Relaxed structures from a DFT study of interstitial N in HfO2 (P21/c)

They can include metastable forms and reference structures, such as a clean host or a free molecule. Learned potentials proposed many of the starting structures, and made any amorphous part.

A periodic cell (Hf48NO96, charge -2, net moment 1 μB), relaxed in HSE06:
145
Lattice="-4.2489 10.3633 -5.2169 4.2489 10.3633 5.2169 11.0918 -5.1816 -5.2374" pbc="T T T"
Hf 7.713 5.461 -8.983
O 6.129 6.469 -7.971
O 6.654 3.843 -7.758
O 6.639 9.004 -7.73
N 8.76 6.617 -7.546
O 8.493 11.247 -7.056
O 8.452 0.814 -7.025
O 3.355 6.045 -7.029
Hf 5.093 10.13 -6.752
Hf 5.118 4.978 -6.749
Hf 7.326 2.391 -6.324
Hf 7.386 7.508 -6.256
Hf 2.186 7.554 -6.303
O 9.147 3.26 -6.101
O 9.027 -1.732 -6.029
O 3.891 3.474 -6.04
O -1.234 8.678 -6.003
O 3.885 8.654 -6.033
O 9.001 8.751 -5.918
O 8.022 5.513 -5.845
O 10.852 -3.911 -5.379
O 0.633 11.609 -5.358
O 5.737 11.635 -5.355
O 10.845 11.627 -5.356
O 10.873 1.214 -5.342
O 5.743 1.252 -5.338
O 0.606 6.441 -5.333
O 5.66 6.473 -5.342
O 10.825 6.478 -5.325
O 6.168 3.875 -5.126
O 1.083 9.102 -5.106
O 6.187 9.153 -5.123
O -2.086 11.968 -4.642
O 8.039 1.724 -4.417
O 2.919 6.916 -4.423
O 2.933 12.074 -4.428
O 8.038 12.11 -4.427
Hf 9.794 2.774 -4.163
Hf 9.771 13.181 -4.151
Hf 9.771 -2.379 -4.133
Hf 4.647 2.817 -4.141
O 7.904 7.233 -4.139
Hf -0.486 8.026 -4.095
Hf 4.678 7.975 -4.148
Hf 9.758 8.041 -4.088
Hf -0.481 13.139 -4.141
Hf 4.641 13.159 -4.149
Hf 6.999 5.421 -3.858
Hf 6.872 0.218 -3.706
Hf 11.995 0.193 -3.714
Hf 1.746 5.421 -3.7
Hf 11.968 5.392 -3.722
Hf 1.752 10.559 -3.68
Hf 6.882 10.583 -3.713
Hf 11.986 10.583 -3.712
Hf 6.875 15.753 -3.694
O 8.584 -0.879 -3.43
O 3.451 4.311 -3.43
O 8.647 4.296 -3.443
O -1.732 9.455 -3.368
O 3.479 9.48 -3.409
O 8.665 9.64 -3.417
O 3.466 14.671 -3.424
O 8.583 14.668 -3.423
O 5.318 6.506 -2.751
O 5.3 1.323 -2.742
O 10.429 1.315 -2.743
O 0.165 6.522 -2.72
O 10.418 6.511 -2.721
O 0.26 11.707 -2.74
O 5.313 11.698 -2.744
O 10.434 11.715 -2.733
O 5.296 16.878 -2.733
O 5.772 -1.339 -2.502
O 5.781 3.834 -2.524
O 10.915 3.839 -2.492
O 0.661 3.861 -2.522
O 0.642 9.046 -2.501
O 5.806 9.029 -2.518
O 10.904 9.024 -2.492
O 0.667 14.219 -2.487
O 5.77 14.215 -2.509
O 2.524 0.889 -1.905
O 7.614 0.867 -1.823
O 7.613 5.983 -1.822
O 2.495 6.083 -1.83
O 12.734 6.055 -1.83
O 2.532 11.242 -1.806
O 7.6 11.231 -1.794
O 2.504 16.432 -1.827
Hf 4.231 4.979 -1.567
Hf 4.214 -0.216 -1.542
Hf -0.9 4.955 -1.521
Hf 9.334 4.951 -1.533
Hf 4.228 10.134 -1.543
Hf 9.335 10.172 -1.52
Hf -1.161 10.271 -1.491
Hf -0.892 15.323 -1.508
Hf 4.21 15.334 -1.532
Hf 1.342 2.375 -1.15
Hf 6.465 7.516 -1.151
Hf 6.433 2.372 -1.107
Hf 11.555 2.373 -1.104
Hf 11.556 7.546 -1.091
Hf 1.284 7.597 -1.099
Hf 1.31 12.719 -1.096
Hf 6.441 12.75 -1.101
Hf 1.32 17.928 -1.093
O 8.18 8.617 -0.851
O 8.16 3.442 -0.82
O 3.037 3.494 -0.824
O 13.26 3.475 -0.824
O 3.031 8.648 -0.811
O 3.032 13.83 -0.814
O 4.88 6.432 -0.139
O 9.99 6.429 -0.121
O 4.871 11.618 -0.134
O 0.254 3.896 0.11
O 5.341 3.91 0.111
O 10.46 3.925 0.108
O 5.357 9.091 0.077
O 10.468 9.098 0.111
O 0.267 14.303 0.123
O 5.342 14.293 0.099
O 0.224 19.461 0.064
O 0.255 9.101 0.16
O 2.076 6.886 0.791
O 7.187 6.883 0.764
O 12.296 6.895 0.792
O 2.071 12.066 0.789
O 7.179 12.081 0.771
O 2.064 17.258 0.796
Hf 3.782 7.98 1.057
Hf 8.898 7.974 1.062
Hf 3.777 13.17 1.061
Hf 5.996 5.391 1.506
Hf 6.007 10.571 1.477
O 2.601 4.273 1.821
O 2.612 9.487 1.798
O 7.72 9.47 1.774
O 2.605 14.664 1.804
O 4.441 6.519 2.479
O 4.441 11.696 2.464
O 4.928 9.028 2.691
Hf 3.354 10.139 3.671
